Relaxed structures: Pmmn CuTe(001) on Pm-3m ScPt(111)

6 cells of CuTe(001) on 4 of ScPt(111), with [010] along [1-21]; the film is strained by +0.9% and −3.1% in the plane and +1.1% along its normal. The learned potential PET-MAD placed the film on the substrate, for up to three pairs of terminations. DFT then relaxed up to 6 Å on each side of the interface, with the rest of the substrate held and the rest of the film rigid, and the same atoms of each slab alone.

The interface (24 Cu, 28 Pt, 28 Sc and 24 Te atoms), relaxed in r2SCAN+rVV10:
104
Lattice="0 8.0394 0 -9.2831 0 0 0 0 38.4" pbc="T T F"
Pt -6.965 1.334 6.898
Pt -2.324 1.334 6.898
Pt -4.644 5.353 6.898
Pt -0.003 5.353 6.898
Sc -6.967 4.014 7.354
Sc -2.325 4.014 7.354
Sc -4.646 8.034 7.354
Sc -0.004 8.034 7.354
Pt -4.647 2.675 8.55
Pt -0.006 2.675 8.55
Pt -6.968 6.695 8.55
Pt -2.327 6.695 8.55
Sc -6.967 1.336 9.387
Sc -2.326 1.336 9.387
Sc -4.646 5.356 9.387
Sc -0.005 5.356 9.387
Pt -6.968 4.019 10.252
Pt -2.326 4.019 10.252
Pt -4.647 8.038 10.252
Pt -0.005 8.038 10.252
Sc -4.644 2.678 11.267
Sc -0.002 2.678 11.267
Sc -6.965 6.697 11.267
Sc -2.323 6.697 11.267
Pt -6.962 1.34 12.192
Pt -2.321 1.34 12.192
Pt -4.641 5.36 12.192
Pt 0 5.36 12.192
Sc -4.641 0 13.14
Sc 0 0 13.14
Sc -6.962 4.02 13.14
Sc -2.321 4.02 13.14
Pt -9.277 2.678 14.071
Pt -4.651 2.747 14.141
Pt -6.942 6.742 14.138
Pt -2.337 6.712 14.118
Sc -6.945 1.367 15.003
Sc -2.342 1.353 14.977
Sc -9.274 5.369 14.969
Sc -4.647 5.398 15.022
Pt -0.006 8.007 15.947
Pt -4.645 0.06 16.023
Pt -6.958 4.049 16.023
Pt -2.322 4.016 15.983
Sc -9.271 2.702 16.807
Sc -4.655 2.783 16.938
Sc -2.352 6.736 16.891
Sc -6.93 6.77 16.922
Pt -2.341 1.397 17.613
Pt -9.282 5.428 17.605
Pt -6.941 1.397 17.651
Pt -4.648 5.433 17.665
Sc -0.047 0.123 18.718
Sc -2.123 4.029 18.787
Sc -4.54 0.114 18.898
Sc -7.222 4.077 18.872
Te -6.058 2.077 20.705
Te -9.207 2.276 20.709
Te -5.991 6.138 20.657
Te -2.873 6.2 20.686
Te -3.042 2.125 20.819
Te -9.065 6.149 20.809
Cu -6.133 0.139 22.487
Cu -2.979 0.135 22.512
Cu -8.981 0.179 22.466
Cu -9.022 4.167 22.548
Cu -5.994 4.173 22.468
Cu -3.12 4.194 22.48
Cu -1.334 2.159 23.038
Cu -1.419 6.184 23.027
Cu -7.473 2.176 23.135
Cu -4.618 2.178 23.132
Cu -7.489 6.183 23.131
Cu -4.612 6.192 23.079
Te -1.371 0.151 24.621
Te -1.428 4.176 24.603
Te -7.601 0.159 24.729
Te -4.496 0.152 24.659
Te -7.568 4.181 24.712
Te -4.496 4.196 24.723
Te -9.136 2.167 27.813
Te -6.042 2.167 27.813
Te -2.947 2.167 27.813
Te -9.136 6.187 27.813
Te -6.042 6.187 27.813
Te -2.947 6.187 27.813
Cu -9.124 0.157 29.445
Cu -6.03 0.157 29.445
Cu -2.935 0.157 29.445
Cu -9.124 4.177 29.445
Cu -6.03 4.177 29.445
Cu -2.935 4.177 29.445
Cu -7.583 2.159 30.049
Cu -4.488 2.159 30.049
Cu -1.394 2.159 30.049
Cu -7.583 6.179 30.049
Cu -4.488 6.179 30.049
Cu -1.394 6.179 30.049
Te -7.587 0.15 31.689
Te -4.493 0.15 31.689
Te -1.398 0.15 31.689
Te -7.587 4.169 31.689
Te -4.493 4.169 31.689
Te -1.398 4.169 31.689

The strained slab of Pmmn CuTe(001) alone (24 Cu and 24 Te atoms), relaxed in r2SCAN+rVV10:
48
Lattice="0 8.0394 0 -9.2831 0 0 0 0 24" pbc="T T F"
Te -9.13 2.167 6.582
Te -6.036 2.167 6.58
Te -2.942 2.167 6.583
Te -9.132 6.186 6.582
Te -6.038 6.187 6.58
Te -2.944 6.187 6.583
Cu -9.127 0.157 8.213
Cu -6.034 0.157 8.212
Cu -2.953 0.157 8.215
Cu -9.126 4.176 8.214
Cu -6.039 4.177 8.213
Cu -2.944 4.177 8.215
Cu -7.582 2.166 8.818
Cu -4.495 2.168 8.819
Cu -1.397 2.166 8.815
Cu -7.582 6.187 8.817
Cu -4.494 6.186 8.818
Cu -1.391 6.187 8.815
Te -7.583 0.157 10.444
Te -4.489 0.157 10.446
Te -1.396 0.158 10.441
Te -7.584 4.176 10.445
Te -4.491 4.177 10.445
Te -1.396 4.176 10.442
Te -9.128 2.174 13.537
Te -6.034 2.174 13.537
Te -2.94 2.174 13.537
Te -9.128 6.194 13.537
Te -6.034 6.194 13.537
Te -2.94 6.194 13.537
Cu -9.116 0.165 15.168
Cu -6.022 0.165 15.168
Cu -2.927 0.165 15.168
Cu -9.116 4.184 15.168
Cu -6.022 4.184 15.168
Cu -2.927 4.184 15.168
Cu -7.575 2.167 15.772
Cu -4.481 2.167 15.772
Cu -1.386 2.167 15.772
Cu -7.575 6.186 15.772
Cu -4.481 6.186 15.772
Cu -1.386 6.186 15.772
Te -7.579 0.157 17.413
Te -4.485 0.157 17.413
Te -1.391 0.157 17.413
Te -7.579 4.177 17.413
Te -4.485 4.177 17.413
Te -1.391 4.177 17.413

The interface (24 Cu, 28 Pt, 28 Sc and 24 Te atoms), relaxed in r2SCAN+rVV10:
104
Lattice="0 8.0394 0 -9.2831 0 0 0 0 38.4" pbc="T T F"
Sc -9.282 2.678 6.821
Sc -4.64 2.678 6.821
Sc -6.961 6.698 6.821
Sc -2.319 6.698 6.821
Pt -6.963 1.336 7.734
Pt -2.322 1.336 7.734
Pt -4.642 5.356 7.734
Pt -0.001 5.356 7.734
Sc -6.96 4.017 8.57
Sc -2.318 4.017 8.57
Sc -9.281 8.037 8.57
Sc -4.639 8.037 8.57
Pt -9.281 2.677 9.509
Pt -4.64 2.677 9.509
Pt -6.96 6.697 9.509
Pt -2.319 6.697 9.509
Sc -6.96 1.338 10.492
Sc -2.318 1.338 10.492
Sc -9.281 5.357 10.492
Sc -4.639 5.357 10.492
Pt -4.641 0 11.374
Pt 0 0 11.374
Pt -6.962 4.019 11.374
Pt -2.321 4.019 11.374
Sc -4.641 2.68 12.339
Sc 0 2.68 12.339
Sc -6.962 6.699 12.339
Sc -2.321 6.699 12.339
Pt -6.962 1.34 13.287
Pt -2.321 1.34 13.287
Pt -4.641 5.36 13.287
Pt 0 5.36 13.287
Sc -6.964 4.015 14.222
Sc -4.639 8.03 14.245
Sc -0.006 8.028 14.245
Sc -2.323 4.002 14.253
Pt -0.009 2.647 15.188
Pt -4.64 2.652 15.189
Pt -6.965 6.694 15.178
Pt -2.325 6.651 15.188
Sc -6.965 1.333 16.091
Sc -2.324 1.318 16.101
Sc -4.643 5.343 16.092
Sc -0.005 5.34 16.091
Pt -6.969 4.008 16.897
Pt -2.324 3.992 16.977
Pt -4.629 8.025 16.955
Pt -0.018 8.02 16.956
Sc -2.325 6.735 18.049
Sc -9.25 2.707 18.075
Sc -4.687 2.708 18.078
Sc -6.962 6.702 18.088
Pt -6.967 1.306 18.657
Pt -2.331 1.565 18.699
Pt -9.255 5.494 18.673
Pt -4.672 5.479 18.67
Te -2.365 3.726 20.695
Te -8.58 7.757 20.71
Te -5.427 7.758 20.715
Te -8.534 3.737 20.777
Te -5.485 3.738 20.77
Te -2.365 7.763 20.797
Cu -8.516 1.706 22.498
Cu -5.49 1.708 22.496
Cu -2.374 1.735 22.461
Cu -8.569 5.745 22.465
Cu -5.437 5.743 22.467
Cu -2.374 5.728 22.514
Cu -3.892 3.718 23.019
Cu -0.85 3.718 23.02
Cu -7.002 7.729 22.981
Cu -6.997 3.72 23.135
Cu -3.952 7.745 23.094
Cu -0.784 7.745 23.079
Te -7.007 1.673 24.686
Te -3.914 1.723 24.666
Te -0.817 1.721 24.659
Te -3.918 5.714 24.675
Te -0.815 5.717 24.666
Te -7.008 5.754 24.66
Te -8.552 3.733 27.841
Te -5.457 3.733 27.841
Te -2.363 3.733 27.841
Te -8.552 7.753 27.841
Te -5.457 7.753 27.841
Te -2.363 7.753 27.841
Cu -8.539 1.724 29.473
Cu -5.445 1.724 29.473
Cu -2.351 1.724 29.473
Cu -8.539 5.744 29.473
Cu -5.445 5.744 29.473
Cu -2.351 5.744 29.473
Cu -6.998 3.726 30.077
Cu -3.904 3.726 30.077
Cu -0.809 3.726 30.077
Cu -6.998 7.746 30.077
Cu -3.904 7.746 30.077
Cu -0.809 7.746 30.077
Te -7.002 1.716 31.717
Te -3.908 1.716 31.717
Te -0.814 1.716 31.717
Te -7.002 5.736 31.717
Te -3.908 5.736 31.717
Te -0.814 5.736 31.717
